Relaxed surfaces of Al2GeO5 (Pnnm)

Miller indices refer to the conventional cell with roughly a = 8.0 Å, b = 8.1 Å, c = 5.7 Å. A slab's termination, or an adsorbate's site, needn't be the most stable one. Unless it was free, the lattice is the bulk crystal's, which may come from another functional.

A (110) slab with OH added as an adsorbate (Al16Ge8HO41, net moment 1 μB), relaxed in r2SCAN with the first 51 atoms held:
66
Lattice="5.6642 0 0 0 11.3016 0 0 0 26.9093" pbc="T T F"
O 1.414 0.238 5.87
O 4.25 0.238 5.87
Ge 2.832 10.837 6.507
O 2.832 9.07 6.564
Al 0 0.799 6.662
O 0 2.487 7.287
Al 2.832 8.357 8.124
O 2.832 0.008 8.302
O 0 0.133 8.348
O 2.832 6.617 8.713
O 0 6.631 8.921
O 1.447 9.136 8.939
O 4.217 9.136 8.939
Ge 0 2.534 8.997
O 0 4.32 9.38
Al 1.449 5.525 9.427
Al 4.215 5.525 9.427
Ge 0 8.337 9.394
Al 1.4 11.131 9.444
Al 4.264 11.131 9.444
O 2.832 4.331 9.666
O 1.407 1.854 9.881
O 4.257 1.854 9.881
Al 2.832 2.677 10.62
O 2.832 10.719 10.643
O 0 10.772 10.699
O 0 8.257 11.118
O 1.412 6.047 11.255
O 4.252 6.047 11.255
Ge 2.832 5.412 12.093
O 2.832 3.703 12.152
Al 0 6.775 12.228
Al 0 9.77 12.182
O 2.832 1.54 12.257
Ge 2.832 11.133 12.316
O 1.412 10.497 13.155
O 4.252 10.497 13.155
O 0 8.288 13.291
O 0 5.773 13.71
Al 2.832 2.566 13.789
O 2.832 5.826 13.766
O 1.407 3.389 14.528
O 4.257 3.389 14.528
O 2.832 0.912 14.744
O 0 0.923 15.029
Al 1.4 5.413 14.966
Al 4.264 5.413 14.966
Ge 0 8.207 15.015
Al 1.449 11.019 14.983
Al 4.215 11.019 14.983
Ge 0 2.709 15.413
O 5.65 9.9 15.448
O 1.435 7.381 15.489
O 4.241 7.358 15.479
O 2.881 9.859 15.613
O 0 5.043 16.059
O 2.832 5.21 16.108
Al 2.848 8.167 16.261
O 1.286 0.224 16.973
O 0.108 2.709 17.14
H 1.169 1.164 17.267
Al 0.03 4.426 17.756
O 2.866 7.454 17.832
Ge 2.853 5.693 17.893
O 4.254 4.94 18.526
O 1.434 4.998 18.549

A (110) slab with OH added as an adsorbate (Al16Ge8HO41, net moment 1 μB), relaxed in HSE06+D4 with the first 51 atoms held:
66
Lattice="5.6642 0 0 0 11.3016 0 0 0 26.9093" pbc="T T F"
O 1.414 0.238 5.87
O 4.25 0.238 5.87
Ge 2.832 10.837 6.507
O 2.832 9.07 6.564
Al 0 0.799 6.662
O 0 2.487 7.287
Al 2.832 8.357 8.124
O 2.832 0.008 8.302
O 0 0.133 8.348
O 2.832 6.617 8.713
O 0 6.631 8.921
O 1.447 9.136 8.939
O 4.217 9.136 8.939
Ge 0 2.534 8.997
O 0 4.32 9.38
Al 1.449 5.525 9.427
Al 4.215 5.525 9.427
Ge 0 8.337 9.394
Al 1.4 11.131 9.444
Al 4.264 11.131 9.444
O 2.832 4.331 9.666
O 1.407 1.854 9.881
O 4.257 1.854 9.881
Al 2.832 2.677 10.62
O 2.832 10.719 10.643
O 0 10.772 10.699
O 0 8.257 11.118
O 1.412 6.047 11.255
O 4.252 6.047 11.255
Ge 2.832 5.412 12.093
O 2.832 3.703 12.152
Al 0 6.775 12.228
Al 0 9.77 12.182
O 2.832 1.54 12.257
Ge 2.832 11.133 12.316
O 1.412 10.497 13.155
O 4.252 10.497 13.155
O 0 8.288 13.291
O 0 5.773 13.71
Al 2.832 2.566 13.789
O 2.832 5.826 13.766
O 1.407 3.389 14.528
O 4.257 3.389 14.528
O 2.832 0.912 14.744
O 0 0.923 15.029
Al 1.4 5.413 14.966
Al 4.264 5.413 14.966
Ge 0 8.207 15.015
Al 1.449 11.019 14.983
Al 4.215 11.019 14.983
Ge 0 2.709 15.413
O 1.439 7.363 15.486
O 4.195 7.439 15.492
O 0.011 9.915 15.468
O 2.856 9.941 15.629
O 5.655 5.088 16.067
O 2.834 5.175 16.108
Al 2.757 8.257 16.361
O 0.08 2.732 17.12
Al 0.022 4.394 17.728
O 1.686 8.862 17.777
Ge 2.873 5.553 17.873
O 3.178 7.322 17.855
H 1.082 8.29 18.261
O 4.233 4.795 18.549
O 1.373 5.099 18.531
